Relaxed structures from a DFT study of Co on Al's site at the superlattice intrinsic stacking fault on (111) in Al3Sc (Pm-3m)

They can include metastable forms and reference structures, such as a clean host or a free molecule. Learned potentials proposed many of the starting structures, and made any amorphous part.

A guest at one site (Al89CoSc30, net moment 1.6 μB), relaxed in r2SCAN:
120
Lattice="8.6692 -5.0052 0 0 10.0104 0 -2.8897 -1.6684 23.5511" pbc="T T T"
Sc 5.777 -3.337 1.206
Al 1.451 -0.827 1.195
Al 4.329 -0.831 1.198
Al 7.226 -0.833 1.208
Al 0.001 1.669 1.205
Sc 2.893 1.672 1.199
Al 5.776 1.674 1.194
Al 1.445 4.174 1.203
Al 4.335 4.165 1.194
Al 7.228 4.177 1.206
Sc -0.002 6.68 1.204
Al 2.888 6.671 1.207
Al 7.225 -4.169 3.568
Sc 2.889 -1.664 3.563
Al 5.78 -1.663 3.568
Al 1.444 0.838 3.565
Al 4.336 0.837 3.565
Al 7.224 0.837 3.565
Sc 0 3.34 3.567
Al 2.891 3.343 3.565
Sc 5.778 3.34 3.561
Al 1.446 5.843 3.569
Al 4.332 5.84 3.565
Al 0 8.35 3.565
Al 4.334 -2.497 5.93
Al 7.228 -2.497 5.931
Sc 0.001 0.006 5.943
Al 2.891 0.003 5.928
Sc 5.781 0.005 5.944
Al 1.445 2.509 5.929
Al 4.339 2.509 5.927
Al 7.224 2.509 5.929
Al 0.002 5.007 5.931
Sc 2.89 5.01 5.944
Al 5.781 5.007 5.93
Al 1.449 7.515 5.929
Sc 5.784 -3.329 8.293
Al 1.456 -0.832 8.287
Al 4.331 -0.833 8.289
Al 7.236 -0.831 8.287
Al 0.004 1.683 8.287
Sc 2.895 1.675 8.292
Al 5.784 1.683 8.286
Al 1.44 4.173 8.289
Al 4.347 4.173 8.286
Al 7.221 4.173 8.288
Sc 0.005 6.68 8.293
Al 2.894 6.688 8.286
Al 7.299 -4.207 10.633
Al 5.783 -1.579 10.633
Al 1.379 0.8 10.635
Al 4.41 0.799 10.634
Al 7.158 0.8 10.635
Al 2.894 3.424 10.634
Al 1.52 5.804 10.634
Al 4.267 5.804 10.634
Al 0.004 8.429 10.634
Sc 2.895 -1.662 10.653
Sc 0.005 3.343 10.655
Sc 5.784 3.343 10.653
Al 2.895 -3.41 12.988
Sc 5.784 -3.332 12.961
Al -1.37 -0.788 12.984
Al 1.381 -0.789 12.988
Al 4.407 -0.789 12.987
Al 0.005 1.592 12.985
Al 5.783 1.593 12.987
Sc 2.894 1.673 12.965
Al -1.511 4.218 12.984
Al 1.52 4.22 12.986
Al 4.27 4.216 12.984
Sc 0.005 6.68 12.967
Al 4.345 -4.161 15.328
Al 0.007 -1.674 15.341
Sc 2.889 -1.665 15.333
Al 5.781 -1.671 15.33
Al -1.45 0.845 15.328
Al 1.46 0.844 15.334
Al 4.324 0.839 15.34
Sc 0.005 3.345 15.323
Al 2.894 3.34 15.327
Sc 5.784 3.338 15.327
Al -1.437 5.846 15.326
Al 1.44 5.857 15.341
Al 5.791 -5 17.691
Al 4.352 -2.505 17.676
Sc 0.002 0.016 17.654
Al 2.859 -0.023 17.749
Sc 5.782 0.002 17.674
Al -1.44 2.506 17.691
Al 1.453 2.51 17.682
Al 4.332 2.5 17.68
Al 0.009 5.026 17.681
Sc 2.897 5.018 17.672
Al -1.431 7.514 17.689
Al 1.464 -2.433 17.776
Al 2.857 -3.263 20.034
Sc 5.783 -3.333 20.043
Co 1.449 -0.829 20.041
Al 4.23 -0.839 20.027
Al 0.04 1.597 20.043
Sc 2.901 1.695 20.035
Al 5.783 1.67 20.038
Al -1.453 4.165 20.04
Al 1.449 4.176 20.039
Al 4.344 4.189 20.038
Sc -0.006 6.656 20.049
Al -1.33 -0.82 20.052
Al 0.035 -1.636 22.332
Al 1.429 0.775 22.304
Al 4.333 -4.168 22.39
Sc 2.893 -1.676 22.411
Al 5.774 -1.662 22.388
Al -1.453 0.843 22.403
Al 4.33 0.836 22.39
Sc -0.001 3.333 22.392
Al 2.887 3.329 22.397
Sc 5.784 3.344 22.39
Al -1.439 5.849 22.401
Al 1.444 5.839 22.397

A guest at one site (Al89CoSc30, net moment 1.2 μB), relaxed in r2SCAN:
120
Lattice="8.6692 -5.0052 0 0 10.0104 0 -2.8897 -1.6684 23.5511" pbc="T T T"
Sc 5.779 -3.331 1.212
Al 1.443 -0.828 1.212
Al 4.334 -0.828 1.211
Al 7.223 -0.827 1.213
Al -0.001 1.674 1.213
Sc 2.888 1.674 1.212
Al 5.779 1.673 1.213
Al 1.444 4.177 1.212
Al 4.334 4.177 1.212
Al 7.224 4.178 1.211
Sc -0.001 6.68 1.212
Al 2.889 6.68 1.212
Al 7.225 -4.166 3.579
Sc 2.889 -1.662 3.575
Al 5.779 -1.661 3.578
Al 1.444 0.84 3.578
Al 4.334 0.839 3.578
Al 7.223 0.84 3.577
Sc -0.001 3.343 3.576
Al 2.889 3.343 3.579
Sc 5.778 3.342 3.575
Al 1.445 5.846 3.579
Al 4.334 5.845 3.577
Al -0.001 8.349 3.579
Al 4.335 -2.496 5.941
Al 7.229 -2.495 5.943
Al 2.89 0.003 5.944
Al 1.443 2.509 5.945
Al 4.338 2.51 5.945
Al 7.223 2.511 5.945
Al 0.001 5.009 5.946
Al 5.781 5.006 5.944
Al 1.449 7.516 5.943
Sc 0 0.006 5.961
Sc 5.781 0.007 5.954
Sc 2.889 5.01 5.955
Sc 5.782 -3.33 8.299
Al 1.441 -0.822 8.313
Al 4.331 -0.833 8.297
Al 7.233 -0.83 8.306
Al 0.004 1.674 8.318
Sc 2.89 1.671 8.314
Al 5.784 1.686 8.308
Al 1.438 4.171 8.311
Al 4.343 4.174 8.306
Al 7.228 4.176 8.321
Sc 0.007 6.686 8.312
Al 2.894 6.688 8.295
Al 7.299 -4.208 10.632
Al 5.771 -1.583 10.647
Al 4.412 0.801 10.633
Al 7.153 0.797 10.637
Al 2.892 3.428 10.636
Al 1.518 5.799 10.633
Al 4.264 5.814 10.648
Sc 2.882 -1.656 10.652
Al 1.389 0.761 10.701
Sc 0 3.331 10.689
Sc 5.793 3.352 10.689
Al 0.041 8.438 10.701
Sc 2.905 1.694 12.948
Sc -0.012 6.655 12.948
Al 2.85 -3.333 12.979
Sc 5.811 -3.35 12.952
Al -1.237 -0.792 12.974
Co 1.453 -0.833 12.965
Al 4.315 -0.794 12.978
Al 0.073 1.477 12.974
Al 5.772 1.573 12.98
Al -1.54 4.208 12.979
Al 1.528 4.234 12.979
Al 4.26 4.245 12.978
Al 0.045 -1.633 15.237
Al 1.442 0.784 15.235
Al 4.339 -4.156 15.304
Sc 2.887 -1.663 15.319
Al 5.772 -1.673 15.307
Al -1.444 0.838 15.316
Al 4.329 0.848 15.316
Sc -0.004 3.327 15.282
Al 2.887 3.326 15.317
Sc 5.79 3.351 15.283
Al 1.433 5.843 15.316
Al -1.433 5.854 15.315
Al 5.784 -4.999 17.665
Al 1.437 -2.499 17.661
Al 4.34 -2.5 17.67
Sc 0.005 0.004 17.654
Al 2.888 0.014 17.661
Sc 5.78 0.007 17.656
Al -1.443 2.505 17.666
Al 1.448 2.499 17.654
Al 4.339 2.511 17.665
Al 0 5.005 17.665
Sc 2.889 5.01 17.656
Al -1.435 7.517 17.654
Al 2.89 -3.332 20.03
Sc 5.781 -3.33 20.036
Al -1.445 -0.829 20.029
Al 1.444 -0.827 20.029
Al 4.336 -0.827 20.031
Al 0.001 1.676 20.028
Sc 2.889 1.675 20.03
Al 5.781 1.677 20.027
Al -1.446 4.179 20.03
Al 1.443 4.176 20.028
Al 4.334 4.178 20.03
Sc 0 6.681 20.03
Al 4.334 -4.165 22.398
Al 0 -1.662 22.395
Sc 2.89 -1.661 22.398
Al 5.78 -1.66 22.397
Al -1.444 0.841 22.395
Al 1.445 0.841 22.396
Al 4.335 0.841 22.395
Sc 0 3.344 22.396
Al 2.89 3.343 22.396
Sc 5.779 3.344 22.396
Al -1.445 5.847 22.397
Al 1.446 5.846 22.395

A guest at one site (Al89CoSc30, net moment 1.6 μB), relaxed in r2SCAN:
120
Lattice="8.6692 -5.0052 0 0 10.0104 0 -2.8897 -1.6684 23.5511" pbc="T T T"
Sc 5.781 -3.333 1.21
Al 1.447 -0.829 1.208
Al 4.337 -0.829 1.208
Al 7.226 -0.83 1.208
Al 0.002 1.671 1.209
Sc 2.892 1.674 1.211
Al 5.781 1.672 1.208
Al 1.447 4.175 1.21
Al 4.337 4.175 1.208
Al 7.227 4.175 1.206
Sc 0.001 6.678 1.211
Al 2.892 6.678 1.21
Al 7.23 -4.167 3.573
Sc 2.892 -1.663 3.571
Al 5.782 -1.661 3.575
Al 1.447 0.838 3.573
Al 4.338 0.838 3.575
Al 7.226 0.839 3.574
Sc 0.003 3.342 3.571
Al 2.892 3.344 3.574
Sc 5.782 3.341 3.57
Al 1.449 5.844 3.575
Al 4.337 5.845 3.573
Al 0.003 8.348 3.574
Al 4.335 -2.494 5.939
Al 7.232 -2.496 5.936
Sc 0.003 0.004 5.949
Al 2.894 0.002 5.94
Al 1.448 2.509 5.939
Al 4.342 2.51 5.939
Al 7.226 2.509 5.938
Al 0.005 5.009 5.938
Sc 2.895 5.012 5.95
Al 5.784 5.008 5.938
Al 1.452 7.516 5.937
Sc 5.784 0.005 5.951
Sc 5.788 -3.329 8.3
Al 1.459 -0.831 8.296
Al 4.336 -0.831 8.301
Al 7.238 -0.832 8.295
Al 0.008 1.682 8.292
Sc 2.898 1.676 8.312
Al 5.786 1.682 8.299
Al 1.445 4.175 8.295
Al 4.349 4.175 8.296
Al 7.222 4.172 8.299
Sc 0.007 6.681 8.299
Al 2.898 6.692 8.298
Al 7.3 -4.209 10.64
Al 5.784 -1.577 10.648
Al 1.372 0.797 10.637
Al 7.157 0.798 10.648
Al 2.893 3.437 10.635
Al 1.523 5.811 10.639
Al 4.27 5.812 10.642
Al 0.003 8.428 10.642
Sc 2.903 -1.652 10.672
Al 4.422 0.794 10.652
Sc 0.008 3.343 10.654
Sc 5.782 3.338 10.668
Sc 2.896 1.682 12.939
Al 2.892 -3.41 12.985
Sc 5.784 -3.322 12.963
Al -1.368 -0.784 12.981
Al 1.379 -0.784 12.988
Al 0.011 1.593 12.991
Al 5.749 1.587 13.042
Al -1.504 4.213 12.973
Al 1.518 4.216 12.99
Al 4.266 4.224 12.983
Sc -0.005 6.674 12.967
Al 4.398 -0.741 13.066
Al 4.343 -4.164 15.321
Al 0 -1.673 15.324
Sc 2.881 -1.686 15.32
Al 5.745 -1.598 15.316
Al 1.554 0.849 15.329
Co 4.314 0.833 15.288
Al -1.443 0.853 15.322
Sc -0.003 3.342 15.315
Al 2.926 3.262 15.325
Sc 5.788 3.36 15.304
Al -1.54 5.836 15.31
Al 1.429 5.835 15.325
Al 2.927 0.034 17.602
Al 4.317 2.439 17.577
Al 5.777 -5.012 17.675
Al 1.448 -2.496 17.679
Al 4.336 -2.504 17.675
Sc 0.007 0.008 17.656
Sc 5.782 -0.006 17.676
Al -1.449 2.506 17.67
Al 1.437 2.51 17.678
Al -0.007 5.012 17.669
Sc 2.889 4.998 17.657
Al -1.448 7.508 17.669
Al 2.891 -3.342 20.033
Sc 5.779 -3.338 20.037
Al -1.439 -0.829 20.033
Al 1.452 -0.827 20.021
Al 4.332 -0.831 20.026
Al 0.003 1.668 20.032
Sc 2.895 1.671 20.025
Al 5.778 1.672 20.022
Al -1.443 4.173 20.034
Al 1.448 4.173 20.031
Al 4.337 4.165 20.019
Sc 0.001 6.68 20.035
Al 4.334 -4.17 22.393
Al 0.003 -1.661 22.393
Sc 2.892 -1.664 22.392
Al 5.781 -1.665 22.395
Al -1.443 0.837 22.396
Al 1.447 0.838 22.394
Al 4.336 0.838 22.392
Sc 0.002 3.341 22.397
Al 2.892 3.341 22.391
Sc 5.781 3.34 22.391
Al -1.443 5.843 22.395
Al 1.447 5.844 22.396

A guest at one site (Al89CoSc30, net moment 1.5 μB), relaxed in r2SCAN:
120
Lattice="8.6692 -5.0052 0 0 10.0104 0 -2.8897 -1.6684 23.5511" pbc="T T T"
Sc 5.778 -3.334 1.203
Al 1.445 -0.829 1.207
Al 4.333 -0.833 1.202
Al 7.224 -0.831 1.207
Al 0.001 1.674 1.204
Sc 2.89 1.673 1.205
Al 5.78 1.671 1.205
Al 1.445 4.175 1.204
Al 4.333 4.175 1.203
Al 7.225 4.175 1.204
Sc 0 6.677 1.209
Al 2.891 6.678 1.204
Al 7.227 -4.167 3.569
Sc 2.89 -1.664 3.568
Al 5.78 -1.663 3.57
Al 1.446 0.839 3.569
Al 4.337 0.836 3.569
Al 7.224 0.838 3.571
Sc 0.001 3.343 3.569
Al 2.891 3.344 3.568
Sc 5.78 3.341 3.567
Al 1.448 5.843 3.569
Al 4.335 5.844 3.567
Al 0.001 8.349 3.571
Al 4.335 -2.496 5.932
Al 7.229 -2.496 5.932
Sc 0.002 0.006 5.946
Al 2.893 0.003 5.933
Sc 5.782 0.006 5.946
Al 1.444 2.509 5.934
Al 4.339 2.51 5.932
Al 7.225 2.51 5.934
Al 0.002 5.009 5.934
Sc 2.892 5.01 5.945
Al 5.782 5.008 5.932
Al 1.45 7.515 5.932
Sc 5.784 -3.33 8.296
Al 1.456 -0.83 8.29
Al 4.332 -0.831 8.293
Al 7.236 -0.831 8.293
Al 0.006 1.683 8.293
Sc 2.895 1.676 8.295
Al 5.784 1.683 8.291
Al 1.443 4.173 8.297
Al 4.346 4.174 8.29
Al 7.222 4.174 8.293
Sc 0.005 6.681 8.298
Al 2.895 6.688 8.291
Al 7.299 -4.205 10.637
Al 5.783 -1.58 10.637
Al 1.381 0.8 10.642
Al 4.406 0.801 10.64
Al 7.156 0.799 10.638
Al 2.894 3.424 10.641
Al 1.521 5.803 10.637
Al 4.27 5.804 10.637
Al 0.006 8.432 10.638
Sc 2.895 -1.662 10.656
Sc 0.005 3.343 10.671
Sc 5.785 3.344 10.655
Al 2.899 -3.41 12.981
Sc 5.788 -3.333 12.966
Al -1.37 -0.791 12.981
Al 1.381 -0.78 12.997
Al 4.406 -0.788 12.987
Al 0.011 1.581 12.999
Al 5.782 1.595 12.987
Sc 2.89 1.675 12.976
Al -1.519 4.224 12.988
Al 1.532 4.22 12.994
Al 4.266 4.215 12.995
Sc 0.006 6.679 12.963
Al 4.341 -4.168 15.32
Al 0.007 -1.66 15.325
Sc 2.894 -1.656 15.322
Al 5.789 -1.676 15.336
Al -1.44 0.843 15.332
Al 4.342 0.836 15.322
Sc 0.003 3.35 15.299
Sc 5.777 3.337 15.324
Al -1.43 5.849 15.332
Al 1.445 5.849 15.326
Al 1.47 0.908 15.419
Al 2.855 3.303 15.398
Al 5.783 -4.997 17.677
Al 1.443 -2.502 17.678
Al 4.348 -2.489 17.677
Sc -0.005 -0.016 17.67
Sc 5.782 0.004 17.666
Al 2.856 0.079 17.673
Al -1.336 2.515 17.689
Co 1.444 2.51 17.68
Al 4.229 2.495 17.667
Al 0.04 4.936 17.682
Sc 2.9 5.029 17.657
Al -1.447 7.499 17.679
Al 1.428 4.11 19.938
Al 2.886 -3.35 20.034
Sc 5.784 -3.329 20.033
Al -1.436 -0.822 20.037
Al 1.443 -0.833 20.034
Al 4.334 -0.831 20.027
Al 0.037 1.703 19.964
Al 5.774 1.673 20.026
Al -1.453 4.18 20.038
Al 4.328 4.174 20.028
Sc -0.003 6.67 20.035
Sc 2.895 1.661 20.053
Al 4.339 -4.165 22.396
Al 0 -1.67 22.396
Sc 2.889 -1.668 22.392
Al 5.782 -1.666 22.394
Al -1.437 0.841 22.383
Al 1.44 0.838 22.388
Al 4.338 0.836 22.396
Sc 0.004 3.341 22.386
Al 2.887 3.344 22.382
Sc 5.78 3.344 22.39
Al -1.442 5.842 22.394
Al 1.447 5.833 22.382

A guest at one site (Al89CoSc30, net moment 1.6 μB), relaxed in r2SCAN:
120
Lattice="8.6692 -5.0052 0 0 10.0104 0 -2.8897 -1.6684 23.5511" pbc="T T T"
Al 5.815 1.7 1.142
Al 7.208 4.109 1.111
Sc 5.778 -3.341 1.206
Al 1.439 -0.833 1.201
Al 4.341 -0.824 1.21
Al 7.223 -0.835 1.208
Al -0.004 1.659 1.208
Sc 2.893 1.675 1.203
Al 1.443 4.174 1.199
Al 4.325 4.18 1.213
Sc 0.004 6.665 1.223
Al 2.884 6.679 1.2
Al 7.228 -4.179 3.555
Sc 2.889 -1.662 3.561
Al 5.779 -1.668 3.569
Al 1.447 0.839 3.568
Al 4.343 0.84 3.557
Al 7.219 0.837 3.56
Sc -0.002 3.337 3.563
Al 2.891 3.34 3.567
Sc 5.783 3.341 3.556
Al 1.449 5.839 3.569
Al 4.335 5.842 3.565
Al -0.003 8.351 3.555
Al 4.333 -2.496 5.929
Al 7.226 -2.5 5.925
Sc 0 0.003 5.937
Al 2.891 0.004 5.925
Sc 5.78 0.004 5.939
Al 1.444 2.507 5.928
Al 4.338 2.508 5.924
Al 7.222 2.508 5.925
Al 0.001 5.006 5.927
Sc 2.891 5.009 5.942
Al 5.782 5.007 5.925
Al 1.448 7.513 5.925
Sc 5.783 -3.33 8.29
Al 1.456 -0.832 8.282
Al 4.33 -0.833 8.286
Al 7.236 -0.833 8.283
Al 0.003 1.681 8.283
Sc 2.894 1.675 8.292
Al 5.783 1.683 8.283
Al 1.44 4.172 8.287
Al 4.346 4.173 8.283
Al 7.219 4.172 8.283
Sc 0.004 6.68 8.29
Al 2.894 6.688 8.284
Al 7.299 -4.207 10.629
Al 5.782 -1.581 10.63
Al 1.378 0.799 10.632
Al 4.409 0.798 10.631
Al 7.157 0.798 10.631
Al 2.893 3.424 10.631
Al 1.52 5.804 10.63
Al 4.268 5.804 10.631
Al 0.003 8.429 10.63
Sc 2.893 -1.663 10.651
Sc 0.004 3.343 10.652
Sc 5.784 3.342 10.651
Al 2.895 -3.412 12.983
Sc 5.784 -3.332 12.961
Al -1.372 -0.79 12.981
Al 1.378 -0.789 12.985
Al 4.408 -0.789 12.984
Al 0.004 1.591 12.983
Al 5.783 1.592 12.983
Sc 2.893 1.673 12.961
Al -1.513 4.217 12.983
Al 1.52 4.218 12.981
Al 4.269 4.218 12.983
Sc 0.003 6.678 12.959
Al 4.348 -4.159 15.329
Al 0.002 -1.674 15.331
Sc 2.894 -1.663 15.328
Al 5.782 -1.673 15.332
Al -1.449 0.841 15.328
Al 1.456 0.844 15.329
Al 4.331 0.843 15.332
Sc 0.002 3.341 15.32
Al 2.892 3.334 15.329
Sc 5.782 3.34 15.325
Al -1.434 5.849 15.329
Al 1.441 5.849 15.328
Al 5.785 -4.992 17.682
Al 1.443 -2.501 17.684
Al 4.34 -2.489 17.696
Sc 0.006 0.003 17.674
Al 2.898 0.005 17.697
Sc 5.78 0.006 17.679
Al -1.445 2.508 17.686
Al 1.449 2.51 17.683
Al 4.342 2.508 17.692
Al 0.003 5.015 17.684
Sc 2.896 5.015 17.672
Al -1.445 7.51 17.694
Al 2.899 -3.32 20.041
Sc 5.786 -3.323 20.049
Al -1.445 -0.834 20.039
Al 1.453 -0.825 20.049
Sc 2.891 1.686 20.032
Al -1.433 4.173 20.036
Al 4.339 4.182 20.042
Al 4.356 -0.763 20.138
Al 5.749 1.645 20.108
Al 0.01 1.67 20.05
Al 1.452 4.178 20.05
Sc 0.001 6.676 20.051
Al 4.338 -4.166 22.402
Al 0.003 -1.664 22.4
Sc 2.885 -1.685 22.407
Al 5.747 -1.593 22.396
Al 1.556 0.849 22.414
Co 4.336 0.837 22.4
Al -1.433 0.851 22.399
Sc 0.002 3.342 22.4
Al 2.927 3.273 22.405
Sc 5.79 3.363 22.392
Al -1.551 5.834 22.389
Al 1.439 5.833 22.401
